Relaxed point defects in Zn4BeS5 (I-4m2)

Each is one defect in a periodic cell, named by the atoms that it adds and removes. Nearby atoms may have rearranged, and its site needn't be the most stable one. Unless it was free, the lattice is the bulk crystal's, which may come from another functional.

Zn in place of one S atom (Be9S44Zn37, charge -3, atomic moments summing to 0.5 μB), loosely relaxed in r2SCAN:
90
Lattice="11.1786 0 0 0 11.1786 0 5.5893 5.5893 13.3127" pbc="T T T"
Be 7.451 0.014 0.004
Be 11.16 0.017 0.026
Be 3.725 3.709 0.003
Be 7.454 3.697 0.016
Be 11.165 3.698 0.03
S 7.398 9.281 1.049
S 3.718 1.856 1.128
S 7.461 1.858 1.14
S 3.745 5.607 1.071
S 7.436 5.596 1.081
S 11.162 5.598 1.093
S 3.724 9.308 1.081
S 11.166 9.298 1.092
S 11.165 1.857 1.156
Zn 9.254 9.254 2.423
Zn 5.588 1.863 2.527
Zn 1.869 5.628 2.45
Zn 5.589 5.583 2.503
Zn 9.29 5.568 2.495
Zn 1.857 9.325 2.487
Zn 5.574 9.32 2.503
Zn 1.856 1.866 2.554
Zn 9.31 1.866 2.593
S 1.926 3.798 3.798
S 9.245 11.064 3.752
S 5.615 3.738 3.887
S 9.383 3.771 3.868
S 9.31 7.442 3.866
S 1.867 7.465 3.862
S 5.584 7.451 3.886
S 1.846 11.147 3.861
S 5.565 11.165 3.884
Zn 3.724 3.654 5.274
Zn 7.531 3.673 5.257
Zn 3.712 7.448 5.278
Zn 7.467 7.445 5.276
Zn 11.177 7.514 5.268
Zn 3.69 11.227 5.282
Zn 7.486 11.216 5.255
Zn 11.153 11.312 5.32
Zn 11.474 3.618 5.508
Zn 10.065 13.06 6.317
S 3.728 5.575 6.633
S 7.462 5.573 6.642
S 3.729 9.318 6.644
S 7.468 9.316 6.645
S 7.439 13.029 6.641
S 11.186 5.721 6.658
S 11.21 9.323 6.651
S 3.582 13.029 6.683
Zn 12.271 13.385 7.383
Zn 5.521 13.027 7.932
Zn 9.351 5.508 8.021
Zn 5.59 5.565 8.013
Zn 13.023 5.589 8.045
Zn 5.598 9.326 8.016
Zn 9.36 9.332 8.012
Zn 13.038 9.386 8.068
Zn 10.173 12.918 8.621
S 5.59 7.446 9.407
S 9.303 7.424 9.398
S 13.056 7.476 9.425
S 5.579 11.176 9.409
S 13.054 11.219 9.416
S 5.579 14.888 9.405
S 13.05 14.932 9.415
S 9.281 14.95 9.548
S 9.278 11.013 9.602
Zn 11.172 7.446 10.766
Zn 7.458 7.451 10.79
Zn 14.903 7.453 10.804
Zn 11.262 11.092 10.804
Zn 14.865 11.145 10.76
Zn 7.383 11.155 10.84
Zn 7.407 14.925 10.819
Zn 14.871 14.915 10.761
Zn 11.227 14.972 10.784
S 11.168 13.037 12.138
S 7.423 5.609 12.223
S 11.183 5.62 12.217
S 14.909 5.593 12.208
S 7.423 9.285 12.234
S 11.191 9.265 12.23
S 14.911 9.302 12.216
S 7.43 13.04 12.192
S 14.898 13.033 12.168
Be 13.011 13.029 13.247
Be 9.312 5.599 13.308
Be 9.329 13.044 13.261
Be 16.746 13.036 13.287

Be in place of one S atom (Be10S44Zn36, charge +2), relaxed in r2SCAN:
90
Lattice="11.1786 0 0 0 11.1786 0 5.5893 5.5893 13.3127" pbc="T T T"
Be 3.724 3.733 0.004
Be 0.022 7.453 0.007
Be 3.717 7.451 0.038
Be 7.471 7.452 0.022
Be 3.724 11.172 0.005
S 3.715 1.865 1.119
S 7.424 1.865 1.095
S 11.219 1.865 1.097
S 3.701 5.579 1.149
S 7.463 5.574 1.146
S 11.2 5.574 1.136
S 3.707 9.324 1.147
S 7.46 9.331 1.145
S 11.203 9.331 1.138
Zn 9.316 1.868 2.356
Zn 1.882 1.867 2.534
Zn 5.57 1.866 2.499
Zn 5.571 5.61 2.503
Zn 9.339 5.679 2.47
Zn 9.339 9.234 2.466
Zn 5.574 9.293 2.506
Zn 1.852 5.571 2.575
Zn 1.859 9.336 2.575
S 5.536 3.734 3.876
S 1.872 7.454 3.925
S 5.603 7.451 3.903
S 9.336 7.457 3.939
S 5.537 11.173 3.874
S 9.306 3.622 3.98
S 1.788 3.685 3.976
S 1.791 11.223 3.972
S 9.306 11.287 3.979
Be 9.281 13.045 5.219
Zn 3.691 3.768 5.276
Zn 7.321 3.866 5.261
Zn 7.443 7.45 5.286
Zn 3.745 7.45 5.282
Zn 11.217 7.452 5.32
Zn 7.322 11.04 5.261
Zn 3.692 11.132 5.273
Zn 11.206 3.415 5.494
Zn 11.209 11.487 5.485
S 7.573 13.041 6.538
S 11.193 5.483 6.636
S 11.198 9.423 6.634
S 3.77 13.037 6.636
S 3.737 5.596 6.672
S 7.469 5.612 6.69
S 3.739 9.307 6.671
S 7.468 9.291 6.689
Zn 9.481 13.04 7.929
Zn 9.365 5.592 8.048
Zn 13.043 5.602 8.032
Zn 5.59 9.294 8.05
Zn 9.368 9.305 8.042
Zn 13.048 9.298 8.03
Zn 5.591 5.606 8.05
Zn 5.566 13.037 8.101
Zn 13.43 13.041 8.31
S 9.389 11.219 9.347
S 5.6 7.451 9.436
S 9.337 7.45 9.411
S 13.037 7.45 9.417
S 5.639 11.176 9.408
S 13.065 11.151 9.449
S 5.643 14.901 9.41
S 9.382 14.858 9.351
S 13.062 14.929 9.454
Zn 7.475 7.457 10.804
Zn 11.184 7.452 10.813
Zn 14.906 7.452 10.799
Zn 7.52 11.21 10.774
Zn 11.182 11.199 10.831
Zn 14.961 11.165 10.827
Zn 7.52 14.879 10.785
Zn 11.176 14.883 10.83
Zn 14.964 14.917 10.829
S 7.478 5.573 12.168
S 11.179 5.578 12.195
S 14.919 5.595 12.201
S 7.479 9.341 12.165
S 11.179 9.325 12.194
S 14.919 9.31 12.2
S 7.472 13.04 12.2
S 11.191 13.042 12.236
S 14.924 13.041 12.204
Be 5.617 5.587 13.293
Be 13.043 5.584 13.297
Be 5.617 9.319 13.289
Be 13.043 9.323 13.296

Be in place of one S atom (Be10S44Zn36, charge +4), loosely relaxed in r2SCAN:
90
Lattice="11.1786 0 0 0 11.1786 0 5.5893 5.5893 13.3127" pbc="T T T"
Be 3.752 3.729 0.004
Be 3.745 7.45 0.007
Be 3.753 11.176 0.004
S 3.759 1.864 1.117
S 7.436 1.864 1.106
S 11.243 1.862 1.088
S 3.752 5.592 1.111
S 7.449 5.583 1.122
S 11.219 5.579 1.133
S 3.754 9.311 1.107
S 7.447 9.322 1.124
S 11.221 9.327 1.14
Zn 9.354 1.854 2.272
Zn 9.324 5.782 2.36
Zn 9.322 9.125 2.364
Zn 1.902 1.858 2.461
Zn 5.592 1.867 2.507
Zn 1.923 5.629 2.492
Zn 5.585 5.618 2.506
Zn 1.93 9.276 2.494
Zn 5.583 9.288 2.506
S 1.918 3.713 3.867
S 5.569 3.735 3.885
S 1.874 7.452 3.924
S 5.6 7.452 3.902
S 9.344 7.453 3.949
S 1.917 11.188 3.87
S 5.566 11.174 3.88
S 9.297 3.604 3.988
S 9.295 11.296 3.997
Be 8.897 13.044 4.944
Zn 11.268 4.186 5.009
Zn 11.269 10.714 5.01
Zn 3.74 3.784 5.302
Zn 7.28 3.942 5.322
Zn 7.426 7.447 5.274
Zn 3.752 7.453 5.28
Zn 11.233 7.454 5.334
Zn 7.272 10.969 5.323
Zn 3.741 11.12 5.3
S 3.739 13.039 6.627
S 7.647 13.043 6.55
S 3.753 5.605 6.671
S 11.194 5.578 6.726
S 7.457 5.651 6.727
S 3.759 9.303 6.67
S 7.453 9.253 6.719
S 11.189 9.326 6.728
Zn 5.574 5.624 8.093
Zn 9.306 5.618 8.088
Zn 13.115 5.621 8.071
Zn 5.576 9.279 8.092
Zn 9.298 9.282 8.083
Zn 13.118 9.285 8.058
Zn 5.457 13.043 8.15
Zn 8.962 13.043 8.445
Zn 13.49 13.045 8.378
S 9.34 7.451 9.45
S 13.055 7.456 9.44
S 13.059 11.141 9.446
S 5.634 11.177 9.422
S 5.636 14.907 9.424
S 5.605 7.452 9.467
S 9.35 11.131 9.463
S 13.061 14.942 9.455
S 9.347 14.95 9.466
Zn 11.204 7.448 10.823
Zn 7.473 7.455 10.824
Zn 14.917 7.453 10.823
Zn 14.948 11.16 10.847
Zn 7.462 11.161 10.866
Zn 11.217 11.184 10.866
Zn 7.462 14.926 10.868
Zn 11.214 14.897 10.866
Zn 14.952 14.924 10.851
S 7.476 5.6 12.215
S 11.203 5.589 12.206
S 14.927 5.596 12.217
S 7.476 9.309 12.215
S 11.202 9.31 12.203
S 14.928 9.311 12.217
S 7.472 13.043 12.205
S 11.203 13.042 12.212
S 14.933 13.04 12.208
Be 5.617 5.581 13.292
Be 13.055 5.585 13.296
Be 5.617 9.321 13.293
Be 13.055 9.319 13.295
Be 5.621 13.044 13.31
Be 13.055 13.042 13.304

Be in place of one S atom (Be10S44Zn36, charge -2), relaxed in r2SCAN:
90
Lattice="11.1786 0 0 0 11.1786 0 5.5893 5.5893 13.3127" pbc="T T T"
Be 3.724 0.009 -0.001
Be 7.443 0.008 0.004
Be 11.168 0.016 0.017
Be 7.446 3.718 0
Be 11.163 3.707 0.014
S 3.735 1.859 1.113
S 7.45 1.872 1.119
S 11.161 1.861 1.142
S 3.752 5.6 1.086
S 7.469 5.58 1.121
S 11.164 5.583 1.108
S 3.722 9.309 1.097
S 7.404 9.289 1.077
S 11.162 9.3 1.099
Zn 1.871 1.843 2.523
Zn 5.592 1.863 2.528
Zn 1.873 5.64 2.456
Zn 5.604 5.576 2.514
Zn 9.272 9.229 2.451
Zn 1.857 9.328 2.501
Zn 5.568 9.333 2.525
Zn 9.297 1.885 2.566
Zn 9.324 5.506 2.563
S 9.13 11.089 3.743
S 2.057 3.78 3.768
S 5.697 3.726 3.912
S 9.305 7.416 3.883
S 1.853 7.459 3.876
S 5.578 7.45 3.89
S 1.784 11.157 3.862
S 5.52 11.185 3.918
S 9.473 3.699 3.959
Zn 10.907 11.396 5.182
Zn 7.596 3.646 5.304
Zn 3.821 3.69 5.29
Zn 7.455 7.432 5.279
Zn 11.167 7.447 5.299
Zn 3.705 7.475 5.274
Zn 3.616 11.249 5.284
Zn 7.42 11.212 5.308
Zn 11.679 3.438 5.411
S 3.74 5.605 6.647
S 11.208 5.563 6.614
S 3.695 9.345 6.646
S 11.147 9.347 6.582
Be 11.008 12.974 6.557
S 7.475 5.562 6.656
S 7.43 9.298 6.655
S 7.52 13.012 6.736
S 3.63 13.068 6.709
Zn 12.545 13.515 7.926
Zn 9.372 5.484 8.023
Zn 5.604 5.583 8.031
Zn 13.024 5.69 8.026
Zn 5.56 9.323 8.026
Zn 9.338 9.273 8
Zn 12.967 9.462 8.002
Zn 5.567 13.03 7.962
Zn 9.67 12.78 8.175
S 12.996 11.337 9.347
S 9.317 7.384 9.394
S 5.583 7.452 9.418
S 13.037 7.566 9.398
S 5.553 11.178 9.414
S 9.291 14.837 9.45
S 5.584 14.895 9.411
S 13.055 15.089 9.523
S 9.248 10.999 9.552
Zn 14.82 11.187 10.731
Zn 7.461 7.443 10.785
Zn 11.176 7.461 10.779
Zn 14.888 7.471 10.794
Zn 7.372 11.15 10.833
Zn 11.206 11.144 10.764
Zn 7.444 14.902 10.793
Zn 11.144 14.937 10.807
Zn 14.933 14.921 10.82
S 7.437 5.589 12.202
S 11.169 5.615 12.206
S 14.906 5.615 12.211
S 7.426 9.283 12.22
S 11.186 9.304 12.199
S 14.893 9.334 12.184
S 7.433 13.031 12.198
S 11.173 13.029 12.159
S 14.888 13.034 12.18
Be 9.318 9.308 13.307
Be 9.33 13.037 13.283
Be 13.016 13.027 13.287
Be 16.748 13.031 13.302

Be in place of one S atom (Be10S44Zn36, charge -4), relaxed in r2SCAN:
90
Lattice="11.1786 0 0 0 11.1786 0 5.5893 5.5893 13.3127" pbc="T T T"
Be 3.703 7.446 0.023
Be 7.411 7.442 0.032
Be 11.119 7.446 0.015
Be 10.655 3.717 0.313
Be 10.602 11.163 0.345
Be 11.33 1.842 0.747
S 3.808 1.86 1.099
S 7.365 1.857 1.095
S 3.726 5.591 1.134
S 11.117 5.651 1.137
S 11.111 9.236 1.146
S 3.727 9.299 1.132
S 7.397 5.598 1.16
S 7.387 9.283 1.161
Zn 9.628 1.853 1.932
Zn 1.626 1.865 2.228
Zn 5.584 1.861 2.519
Zn 1.825 5.525 2.493
Zn 1.829 9.369 2.492
Zn 9.274 5.543 2.558
Zn 5.554 5.593 2.555
Zn 5.547 9.298 2.557
Zn 9.263 9.329 2.564
S 1.912 3.704 3.896
S 5.591 3.731 3.935
S 9.283 3.656 3.864
S 1.861 7.446 3.876
S 9.267 7.436 3.945
S 1.91 11.188 3.893
S 5.59 11.163 3.928
S 9.277 11.204 3.88
S 5.553 7.445 3.965
Zn 11.168 3.737 5.16
Zn 11.17 11.16 5.158
Zn 3.714 3.75 5.302
Zn 7.497 3.732 5.277
Zn 7.426 7.442 5.343
Zn 11.177 7.448 5.262
Zn 3.676 7.451 5.329
Zn 3.714 11.131 5.29
Zn 7.485 11.137 5.278
S 11.185 5.569 6.615
S 11.191 9.327 6.615
S 11.184 13.035 6.555
S 3.752 5.595 6.717
S 7.417 5.577 6.716
S 3.754 9.3 6.722
S 7.413 9.301 6.724
S 3.753 13.024 6.658
S 7.425 13.024 6.653
Zn 9.345 13.032 7.931
Zn 13.012 13.031 7.949
Zn 9.341 5.586 8.02
Zn 9.346 9.3 8.011
Zn 13.014 5.66 8.064
Zn 13.016 9.222 8.063
Zn 5.593 13.028 8.071
Zn 5.58 5.65 8.187
Zn 5.575 9.226 8.196
S 9.342 11.207 9.332
S 13.009 11.193 9.337
S 9.341 14.856 9.335
S 13.013 14.871 9.343
S 9.42 7.446 9.362
S 13.16 7.441 9.443
S 5.595 11.18 9.462
S 5.599 14.878 9.462
S 5.615 7.434 9.627
Zn 11.306 7.444 10.749
Zn 7.529 11.172 10.802
Zn 11.175 11.181 10.76
Zn 14.842 11.193 10.765
Zn 7.529 14.909 10.806
Zn 11.176 14.896 10.763
Zn 14.849 14.876 10.771
Zn 7.613 7.448 10.851
S 7.699 5.54 12.106
S 11.191 5.562 12.142
Zn 16.039 7.44 12.067
S 11.189 9.33 12.136
S 7.68 9.361 12.11
S 14.672 5.459 12.175
S 14.685 9.432 12.17
S 7.444 13.038 12.199
S 11.157 13.038 12.175
S 14.847 13.033 12.187
Be 9.38 5.617 13.26
Be 12.946 5.597 13.304
Be 9.376 9.279 13.258
Be 12.953 9.294 13.296

Be in place of one S atom (Be10S44Zn36, charge +1, atomic moments summing to 0.6 μB), relaxed in r2SCAN:
90
Lattice="11.1786 0 0 0 11.1786 0 5.5893 5.5893 13.3127" pbc="T T T"
Be 3.728 3.736 0.007
Be 0.023 7.449 0.009
Be 3.731 7.449 0.039
Be 7.453 7.451 0.016
Be 3.727 11.177 0.01
S 3.72 1.869 1.124
S 7.427 1.87 1.096
S 11.225 1.867 1.086
S 11.199 5.571 1.139
S 7.446 9.326 1.147
S 11.196 9.328 1.133
S 3.707 5.575 1.167
S 7.456 5.578 1.155
S 3.717 9.325 1.155
Zn 9.321 1.875 2.349
Zn 1.885 1.871 2.532
Zn 5.578 1.868 2.511
Zn 5.576 5.592 2.538
Zn 9.336 5.648 2.484
Zn 9.327 9.237 2.466
Zn 5.573 9.316 2.541
Zn 1.846 5.562 2.589
Zn 1.856 9.319 2.563
S 9.316 3.638 3.949
S 5.554 3.716 3.917
S 1.864 7.449 3.931
S 9.335 7.449 3.931
S 5.595 7.453 3.917
S 1.825 11.207 3.939
S 5.548 11.197 3.916
S 9.279 11.25 3.916
S 1.803 3.677 3.979
Be 9.274 13.03 5.11
Zn 3.696 3.721 5.31
Zn 7.359 3.802 5.308
Zn 7.447 7.449 5.292
Zn 11.205 7.438 5.334
Zn 3.734 7.451 5.301
Zn 7.342 11.104 5.318
Zn 3.692 11.18 5.312
Zn 11.223 11.521 5.402
Zn 11.26 3.266 5.537
S 11.195 5.443 6.621
S 11.194 9.448 6.611
S 7.781 13.041 6.6
S 3.732 5.589 6.674
S 7.473 5.607 6.69
S 3.732 9.315 6.673
S 7.47 9.295 6.69
S 3.608 13.04 6.707
Zn 5.59 5.604 8.045
Zn 13.03 5.581 8.049
Zn 5.587 9.297 8.046
Zn 9.375 9.349 8.048
Zn 13.034 9.343 8.044
Zn 10.056 13.063 7.962
Zn 9.378 5.572 8.056
Zn 5.416 13.039 8.127
Zn 12.755 13.071 8.057
S 5.6 7.451 9.436
S 9.346 7.462 9.396
S 13.032 7.464 9.405
S 5.64 11.176 9.409
S 9.398 11.244 9.359
S 13.065 11.195 9.433
S 5.644 14.904 9.413
S 9.396 14.863 9.378
S 13.072 14.918 9.456
Zn 7.488 7.458 10.795
Zn 11.186 7.457 10.81
Zn 14.897 7.455 10.795
Zn 7.536 11.22 10.761
Zn 11.199 11.17 10.813
Zn 14.936 11.189 10.798
Zn 7.535 14.867 10.773
Zn 11.201 14.917 10.828
Zn 14.948 14.897 10.812
S 7.48 5.573 12.165
S 11.182 5.594 12.212
S 14.916 5.59 12.196
S 7.482 9.342 12.162
S 11.182 9.321 12.206
S 14.913 9.322 12.188
S 7.475 13.039 12.207
S 11.187 13.039 12.226
S 14.926 13.039 12.216
Be 5.614 5.588 13.283
Be 13.043 5.586 13.304
Be 5.613 9.324 13.279
Be 13.042 9.328 13.3

Be in place of one S atom (Be10S44Zn36, charge +3, atomic moments summing to 0.4 μB), relaxed in r2SCAN:
90
Lattice="11.1786 0 0 0 11.1786 0 5.5893 5.5893 13.3127" pbc="T T T"
Be 3.739 3.729 0.008
Be 0.024 7.453 0.003
Be 3.731 7.451 0.027
Be 7.469 7.452 0.004
Be 3.739 11.175 0.008
S 3.742 1.864 1.119
S 7.431 1.864 1.098
S 11.23 1.864 1.102
S 3.73 5.585 1.13
S 7.453 5.58 1.129
S 11.205 5.578 1.133
S 3.732 9.318 1.129
S 7.451 9.325 1.13
S 11.207 9.327 1.138
Zn 9.33 1.865 2.316
Zn 9.327 5.728 2.411
Zn 9.325 9.181 2.415
Zn 1.9 1.866 2.5
Zn 5.586 1.867 2.505
Zn 1.887 5.602 2.526
Zn 5.581 5.611 2.507
Zn 1.892 9.299 2.529
Zn 5.581 9.291 2.508
S 9.29 3.629 3.95
S 1.871 3.707 3.908
S 5.555 3.732 3.883
S 1.876 7.45 3.918
S 5.6 7.451 3.903
S 9.336 7.453 3.938
S 1.877 11.198 3.906
S 5.558 11.176 3.877
S 9.289 11.28 3.952
Be 9.268 13.045 5.128
Zn 11.225 3.801 5.225
Zn 11.226 11.084 5.212
Zn 3.721 3.782 5.29
Zn 7.319 3.884 5.277
Zn 7.434 7.446 5.277
Zn 11.224 7.448 5.304
Zn 3.747 7.453 5.278
Zn 7.318 11.018 5.275
Zn 3.729 11.126 5.287
S 7.658 13.039 6.531
S 3.758 13.04 6.63
S 11.19 5.542 6.678
S 3.748 5.603 6.67
S 7.453 5.62 6.697
S 3.745 9.306 6.669
S 7.456 9.28 6.692
S 11.192 9.357 6.678
Zn 13.081 5.604 8.042
Zn 9.325 9.291 8.048
Zn 13.081 9.295 8.044
Zn 5.58 5.619 8.074
Zn 9.323 5.614 8.052
Zn 5.581 9.29 8.064
Zn 5.515 13.043 8.122
Zn 9.077 13.044 8.326
Zn 13.451 13.04 8.336
S 13.043 7.449 9.419
S 5.601 7.457 9.448
S 9.335 7.453 9.424
S 9.358 11.143 9.442
S 13.056 11.148 9.447
S 5.638 11.178 9.412
S 5.641 14.905 9.417
S 9.358 14.942 9.445
S 13.054 14.933 9.45
Zn 7.472 7.456 10.812
Zn 11.192 7.451 10.813
Zn 14.907 7.454 10.806
Zn 7.473 11.172 10.844
Zn 14.953 11.163 10.832
Zn 7.475 14.913 10.849
Zn 14.953 14.92 10.834
Zn 11.208 11.189 10.864
Zn 11.206 14.896 10.866
S 7.47 5.595 12.203
S 11.192 5.592 12.205
S 14.923 5.596 12.206
S 7.471 9.313 12.202
S 11.191 9.313 12.202
S 14.923 9.31 12.205
S 7.469 13.041 12.207
S 11.195 13.042 12.227
S 14.927 13.041 12.201
Be 5.611 5.587 13.3
Be 13.051 5.585 13.298
Be 5.611 9.317 13.298
Be 13.05 9.32 13.296

Be in place of one S atom (Be10S44Zn36, charge -1, atomic moments summing to 0.6 μB), loosely relaxed in r2SCAN:
90
Lattice="11.1786 0 0 0 11.1786 0 5.5893 5.5893 13.3127" pbc="T T T"
Be 3.726 0.011 0
Be 7.444 0.012 0
Be 11.17 0.019 -0.001
S 3.745 1.865 1.106
S 7.436 1.871 1.11
S 11.169 1.865 1.124
S 3.745 5.593 1.097
S 7.444 5.588 1.111
S 11.168 5.586 1.095
S 3.729 9.316 1.103
S 7.41 9.307 1.092
S 11.168 9.311 1.093
Zn 1.889 1.85 2.484
Zn 5.588 1.869 2.538
Zn 9.285 1.874 2.504
Zn 1.866 5.626 2.465
Zn 5.59 5.574 2.531
Zn 9.311 5.583 2.507
Zn 1.855 9.301 2.49
Zn 5.572 9.347 2.539
Zn 9.286 9.256 2.457
S 1.979 3.753 3.786
S 9.203 11.129 3.772
S 1.861 11.161 3.836
S 5.626 3.72 3.938
S 9.337 3.731 3.869
S 9.316 7.44 3.891
S 1.853 7.454 3.882
S 5.583 7.457 3.892
S 5.563 11.201 3.945
Zn 11.334 3.399 5.126
Zn 11.075 11.449 5.069
Zn 3.733 3.679 5.318
Zn 7.52 3.673 5.321
Zn 11.178 7.439 5.315
Zn 3.713 7.458 5.269
Zn 7.455 7.451 5.276
Zn 3.662 11.24 5.314
Zn 7.472 11.231 5.321
S 11.189 5.481 6.57
S 3.731 5.595 6.648
S 3.717 9.328 6.646
S 11.169 9.406 6.559
Be 11.026 12.99 6.587
S 7.458 5.584 6.655
S 7.453 9.318 6.655
S 3.561 13.052 6.749
S 7.613 13.036 6.762
Zn 9.367 5.539 7.99
Zn 5.59 5.587 8.034
Zn 13.004 5.607 7.989
Zn 5.58 9.323 8.024
Zn 9.362 9.314 7.99
Zn 12.991 9.363 7.981
Zn 5.577 13.047 7.962
Zn 12.553 13.178 8.205
Zn 9.715 12.946 8.326
S 9.323 7.423 9.372
S 5.586 7.457 9.41
S 13.024 7.488 9.378
S 5.576 11.192 9.399
S 13.018 11.193 9.423
S 5.588 14.895 9.412
S 9.276 11.06 9.531
S 9.302 14.923 9.48
S 13.035 15.013 9.499
Zn 7.466 7.445 10.77
Zn 11.171 7.457 10.768
Zn 14.882 7.463 10.772
Zn 11.186 11.135 10.822
Zn 7.391 11.161 10.83
Zn 14.888 11.189 10.77
Zn 7.43 14.907 10.814
Zn 14.921 14.917 10.811
Zn 11.163 14.952 10.843
S 7.443 5.6 12.199
S 11.173 5.624 12.212
S 14.901 5.612 12.196
S 7.438 9.289 12.205
S 11.184 9.291 12.205
S 14.893 9.321 12.181
S 7.443 13.037 12.201
S 11.173 13.038 12.176
S 14.892 13.042 12.189
Be 9.318 9.31 13.307
Be 13.035 9.31 13.31
Be 16.757 9.298 13.307
Be 9.329 13.042 13.302
Be 13.017 13.039 13.3
Be 16.758 13.039 13.302

Be in place of one S atom (Be10S44Zn36, charge -3, atomic moments summing to 0.6 μB), relaxed in r2SCAN:
90
Lattice="11.1786 0 0 0 11.1786 0 5.5893 5.5893 13.3127" pbc="T T T"
Be 7.441 0.013 0.001
Be 11.169 0.02 0.034
Be 7.439 3.711 0.001
Be 11.167 3.702 0.031
S 3.73 1.861 1.12
S 7.447 1.867 1.124
S 3.752 5.603 1.077
S 7.444 5.593 1.091
S 11.164 5.59 1.108
S 3.732 9.304 1.081
S 7.406 9.291 1.067
S 11.165 9.298 1.102
S 11.164 1.861 1.155
Zn 1.865 1.854 2.549
Zn 5.588 1.866 2.536
Zn 9.291 5.535 2.528
Zn 1.878 5.624 2.461
Zn 5.598 5.575 2.512
Zn 1.871 9.322 2.491
Zn 5.573 9.334 2.517
Zn 9.269 9.254 2.456
Zn 9.297 1.88 2.582
S 1.992 3.786 3.792
S 1.827 11.141 3.837
S 9.19 11.092 3.767
S 5.667 3.733 3.909
S 9.407 3.741 3.899
S 9.305 7.429 3.875
S 1.853 7.457 3.869
S 5.578 7.451 3.888
S 5.542 11.178 3.907
Zn 11.014 11.41 5.25
Zn 7.586 3.64 5.302
Zn 3.773 3.687 5.28
Zn 7.46 7.436 5.279
Zn 3.699 7.47 5.274
Zn 11.167 7.453 5.307
Zn 3.629 11.245 5.282
Zn 7.453 11.218 5.294
Zn 11.533 3.455 5.444
S 3.737 5.602 6.647
S 11.2 5.605 6.636
S 3.701 9.337 6.648
S 11.155 9.315 6.609
Be 11.012 12.987 6.574
S 7.468 5.566 6.651
S 7.437 9.302 6.654
S 7.468 13.011 6.714
S 3.669 13.059 6.685
Zn 12.585 13.375 7.875
Zn 9.369 5.494 8.019
Zn 5.601 5.571 8.027
Zn 13.017 5.652 8.032
Zn 5.567 9.329 8.023
Zn 9.346 9.303 8.014
Zn 12.97 9.435 8.014
Zn 5.563 13.03 7.953
Zn 9.652 12.88 8.122
S 5.585 7.449 9.415
S 9.305 7.403 9.401
S 13.047 7.531 9.413
S 5.566 11.176 9.42
S 13.038 11.266 9.401
S 5.586 14.895 9.422
S 9.247 11.049 9.533
S 9.273 14.882 9.477
S 13.066 15.033 9.496
Zn 11.199 11.146 10.747
Zn 7.458 7.448 10.793
Zn 11.172 7.458 10.768
Zn 14.894 7.464 10.8
Zn 7.391 11.151 10.83
Zn 14.851 11.154 10.759
Zn 7.441 14.919 10.811
Zn 11.158 14.937 10.774
Zn 14.919 14.923 10.813
S 11.172 13.035 12.144
S 7.432 5.603 12.221
S 11.172 5.612 12.197
S 14.913 5.612 12.22
S 7.426 9.286 12.23
S 11.181 9.301 12.194
S 14.905 9.312 12.211
S 7.432 13.034 12.198
S 14.897 13.032 12.18
Be 9.319 5.602 13.311
Be 9.321 9.305 13.308
Be 9.335 13.039 13.268
Be 13.011 13.033 13.268
Be 16.749 13.031 13.302
